Relaxed crystal structures

KWMo2Te3 (P21/m), relaxed in r2SCAN:
{"group": "P2_1/m", "cell": {"a": 9.841, "b": 4.592, "c": 9.818, "beta": 119.92}, "sites": [["K", "2e", 0.3353, 0.25, 0.6677], ["W", "2e", 0.0288, 0.25, 0.1654], ["Mo", "2e", 0.8312, 0.25, 0.8617], ["Mo", "2e", 0.1397, 0.25, 0.9714], ["Te", "2e", 0.3603, 0.25, 0.2995], ["Te", "2e", 0.7019, 0.25, 0.0636], ["Te", "2e", 0.9384, 0.25, 0.6406]]}

Mo2RuAl4B2 (Cmmm), relaxed in r2SCAN:
{"group": "Cmmm", "cell": {"a": 3.106, "b": 22.422, "c": 3.176}, "sites": [["Ru", "2a", 0, 0, 0], ["Al", "4j", 0, 0.4403, 0.5], ["Al", "4i", 0, 0.1259, 0], ["Mo", "4j", 0, 0.3057, 0.5], ["B", "4i", 0, 0.229, 0]]}

Mo2OsAl4B2 (Cmmm), relaxed in r2SCAN:
{"group": "Cmmm", "cell": {"a": 3.118, "b": 22.29, "c": 3.188}, "sites": [["Os", "2a", 0, 0, 0], ["Al", "4j", 0, 0.4397, 0.5], ["Al", "4i", 0, 0.1258, 0], ["Mo", "4j", 0, 0.306, 0.5], ["B", "4i", 0, 0.2291, 0]]}

Mo4RuAl6B4 (Immm), relaxed in r2SCAN:
{"group": "Immm", "cell": {"a": 3.102, "b": 36.398, "c": 3.187}, "sites": [["Ru", "2a", 0, 0, 0], ["Al", "4g", 0, 0.4632, 0], ["Al", "4g", 0, 0.0774, 0], ["Mo", "4g", 0, 0.3804, 0], ["B", "4g", 0, 0.1409, 0], ["B", "4h", 0, 0.3333, 0.5], ["Mo", "4h", 0, 0.1882, 0.5], ["Al", "4h", 0, 0.2698, 0.5]]}

Mo2RuAl4B2 (Pmmn), relaxed in r2SCAN:
{"group": "Pmmn", "origin": 2, "cell": {"a": 3.107, "b": 3.177, "c": 22.415}, "sites": [["Al", "2a", 0.25, 0.25, 0.0338], ["Ru", "2a", 0.25, 0.25, 0.9063], ["Al", "2a", 0.25, 0.25, 0.1532], ["Al", "2a", 0.25, 0.25, 0.7804], ["Mo", "2a", 0.25, 0.25, 0.2882], ["B", "2a", 0.25, 0.25, 0.6773], ["B", "2b", 0.25, 0.75, 0.3648], ["Mo", "2b", 0.25, 0.75, 0.6004], ["Al", "2b", 0.25, 0.75, 0.4677]]}

Mo3RuAl5B3 (Cmcm), relaxed in r2SCAN:
{"group": "Cmcm", "cell": {"a": 3.183, "b": 58.811, "c": 3.104}, "sites": [["B", "4c", 0, 0.008, 0.25], ["Mo", "4c", 0, 0.4787, 0.25], ["Al", "4c", 0, 0.0473, 0.25], ["Al", "4c", 0, 0.4282, 0.25], ["Mo", "4c", 0, 0.0978, 0.25], ["B", "4c", 0, 0.3889, 0.25], ["B", "4c", 0, 0.6271, 0.25], ["Mo", "4c", 0, 0.8597, 0.25], ["Al", "4c", 0, 0.6664, 0.25], ["Al", "4c", 0, 0.8084, 0.25], ["Ru", "4c", 0, 0.7143, 0.25], ["Al", "4c", 0, 0.7629, 0.25]]}

Mo2FeAl4B2 (Pmmn), relaxed in r2SCAN:
{"group": "Pmmn", "origin": 2, "cell": {"a": 3.065, "b": 3.171, "c": 22.287}, "sites": [["Al", "2a", 0.25, 0.25, 0.0335], ["Fe", "2a", 0.25, 0.25, 0.9075], ["Al", "2a", 0.25, 0.25, 0.1471], ["Al", "2a", 0.25, 0.25, 0.7858], ["Mo", "2a", 0.25, 0.25, 0.2865], ["B", "2a", 0.25, 0.25, 0.6802], ["B", "2b", 0.25, 0.75, 0.363], ["Mo", "2b", 0.25, 0.75, 0.6018], ["Al", "2b", 0.25, 0.75, 0.467]]}

Mo2RuAl4B2 (I-4m2), relaxed in r2SCAN:
{"group": "I-4m2", "cell": {"a": 3.14, "c": 44.853}, "sites": [["Al", "4f", 0, 0.5, 0.0169], ["Ru", "4f", 0, 0.5, 0.9532], ["Al", "4f", 0, 0.5, 0.0766], ["Al", "4f", 0, 0.5, 0.8902], ["Mo", "4f", 0, 0.5, 0.1441], ["B", "4f", 0, 0.5, 0.8386], ["B", "4e", 0, 0, 0.1823], ["Mo", "4e", 0, 0, 0.3002], ["Al", "4e", 0, 0, 0.2339]]}

Mo2RuAl4B2 (Pmmm), relaxed in r2SCAN:
{"group": "Pmmm", "cell": {"a": 3.095, "b": 3.168, "c": 22.669}, "sites": [["Al", "1a", 0, 0, 0], ["Ru", "2t", 0.5, 0.5, 0.0668], ["Al", "2q", 0, 0, 0.1198], ["Al", "2t", 0.5, 0.5, 0.1868], ["Mo", "2q", 0, 0, 0.2569], ["B", "2t", 0.5, 0.5, 0.2902], ["B", "2r", 0, 0.5, 0.3323], ["Mo", "2s", 0.5, 0, 0.3666], ["Al", "2r", 0, 0.5, 0.4345], ["Al", "1d", 0.5, 0, 0.5]]}

Mo2Al3B2 (Cmmm), relaxed in PBEsol:
{"group": "Cmmm", "cell": {"a": 3.106, "b": 16.895, "c": 3.211}, "sites": [["Al", "2a", 0, 0, 0], ["Al", "4j", 0, 0.4133, 0.5], ["Mo", "4i", 0, 0.1772, 0], ["B", "4j", 0, 0.2775, 0.5]]}
